Relaxed structures: K2AlH5

In K2AlH5, every Al atom was replaced by Sc, Ga or In. Each began in the structure of K2AlH5, and the atoms and the lattice relaxed within its symmetry.

K2AlH5 (P4/mmm), relaxed in PBEsol (GPAW):
{"group": "P4/mmm", "cell": {"a": 5.753, "c": 3.613}, "sites": [["Al", "1a", 0, 0, 0], ["H", "1b", 0, 0, 0.5], ["H", "4j", 0.2143, 0.2143, 0], ["K", "2e", 0, 0.5, 0.5]]}

K2AlH5 (P4/mmm), relaxed in LDA (VASP):
{"group": "P4/mmm", "cell": {"a": 5.643, "c": 3.564}, "sites": [["Al", "1a", 0, 0, 0], ["H", "1b", 0, 0, 0.5], ["H", "4j", 0.2174, 0.2174, 0], ["K", "2e", 0, 0.5, 0.5]]}

K2AlH5 (P4/mmm), relaxed in vdW-DF-cx (SIESTA):
{"group": "P4/mmm", "cell": {"a": 5.774, "c": 3.663}, "sites": [["Al", "1a", 0, 0, 0], ["H", "1b", 0, 0, 0.5], ["H", "4j", 0.2157, 0.2157, 0], ["K", "2e", 0, 0.5, 0.5]]}

K2ScH5 (P4/mmm), unstable to distortion according to a learned potential, relaxed in HSE06 (VASP):
{"group": "P4/mmm", "cell": {"a": 6.359, "c": 3.901}, "sites": [["H", "1b", 0, 0, 0.5], ["H", "4j", 0.2192, 0.2192, 0], ["K", "2e", 0, 0.5, 0.5], ["Sc", "1a", 0, 0, 0]]}

K2ScH5 (P4/mmm), unstable to distortion according to a learned potential, relaxed in PBEsol (GPAW):
{"group": "P4/mmm", "cell": {"a": 6.255, "c": 3.862}, "sites": [["H", "1b", 0, 0, 0.5], ["H", "4j", 0.2225, 0.2225, 0], ["K", "2e", 0, 0.5, 0.5], ["Sc", "1a", 0, 0, 0]]}

K2ScH5 (P4/mmm), unstable to distortion according to a learned potential, relaxed in LDA (VASP):
{"group": "P4/mmm", "cell": {"a": 6.112, "c": 3.811}, "sites": [["H", "1b", 0, 0, 0.5], ["H", "4j", 0.2264, 0.2264, 0], ["K", "2e", 0, 0.5, 0.5], ["Sc", "1a", 0, 0, 0]]}

K2ScH5 (P4/mmm), unstable to distortion according to a learned potential, relaxed in MS2 (GPAW):
{"group": "P4/mmm", "cell": {"a": 6.325, "c": 3.892}, "sites": [["H", "1b", 0, 0, 0.5], ["H", "4j", 0.221, 0.221, 0], ["K", "2e", 0, 0.5, 0.5], ["Sc", "1a", 0, 0, 0]]}

K2GaH5 (P4/mmm), relaxed in PBEsol (GPAW) (doubtful: two programs disagree under PBEsol):
{"group": "P4/mmm", "cell": {"a": 5.71, "c": 3.667}, "sites": [["Ga", "1a", 0, 0, 0], ["H", "1b", 0, 0, 0.5], ["H", "4j", 0.2195, 0.2195, 0], ["K", "2e", 0, 0.5, 0.5]]}

K2GaH5 (P4/mmm), relaxed in LDA (VASP):
{"group": "P4/mmm", "cell": {"a": 5.586, "c": 3.586}, "sites": [["Ga", "1a", 0, 0, 0], ["H", "1b", 0, 0, 0.5], ["H", "4j", 0.2194, 0.2194, 0], ["K", "2e", 0, 0.5, 0.5]]}

K2InH5 (P4/mmm), relaxed in PBEsol (GPAW):
{"group": "P4/mmm", "cell": {"a": 5.919, "c": 3.883}, "sites": [["H", "1b", 0, 0, 0.5], ["H", "4j", 0.2299, 0.2299, 0], ["In", "1a", 0, 0, 0], ["K", "2e", 0, 0.5, 0.5]]}

K2InH5 (P4/mmm), relaxed in LDA (VASP):
{"group": "P4/mmm", "cell": {"a": 5.789, "c": 3.835}, "sites": [["H", "1b", 0, 0, 0.5], ["H", "4j", 0.2338, 0.2338, 0], ["In", "1a", 0, 0, 0], ["K", "2e", 0, 0.5, 0.5]]}

K2InH5 (P4/mmm), relaxed in vdW-DF-cx (SIESTA):
{"group": "P4/mmm", "cell": {"a": 5.993, "c": 3.932}, "sites": [["H", "1b", 0, 0, 0.5], ["H", "4j", 0.2303, 0.2303, 0], ["In", "1a", 0, 0, 0], ["K", "2e", 0, 0.5, 0.5]]}

K2ScH5 (P4/mmm), held on the lattice of K2AlH5, relaxed in HSE06 (VASP):
{"group": "P4/mmm", "cell": {"a": 5.849, "c": 3.629}, "sites": [["H", "1b", 0, 0, 0.5], ["H", "4j", 0.235, 0.235, 0], ["K", "2e", 0, 0.5, 0.5], ["Sc", "1a", 0, 0, 0]]}

K2ScH5 (P4/mmm), held on the lattice of K2AlH5, relaxed in PBEsol (GPAW):
{"group": "P4/mmm", "cell": {"a": 5.753, "c": 3.613}, "sites": [["H", "1b", 0, 0, 0.5], ["H", "4j", 0.2388, 0.2388, 0], ["K", "2e", 0, 0.5, 0.5], ["Sc", "1a", 0, 0, 0]]}

K2ScH5 (P4/mmm), held on the lattice of K2AlH5, relaxed in LDA (VASP):
{"group": "P4/mmm", "cell": {"a": 5.643, "c": 3.564}, "sites": [["H", "1b", 0, 0, 0.5], ["H", "4j", 0.2423, 0.2423, 0], ["K", "2e", 0, 0.5, 0.5], ["Sc", "1a", 0, 0, 0]]}

K2ScH5 (P4/mmm), held on the lattice of K2AlH5, relaxed in MS2 (GPAW):
{"group": "P4/mmm", "cell": {"a": 5.825, "c": 3.615}, "sites": [["H", "1b", 0, 0, 0.5], ["H", "4j", 0.2365, 0.2365, 0], ["K", "2e", 0, 0.5, 0.5], ["Sc", "1a", 0, 0, 0]]}
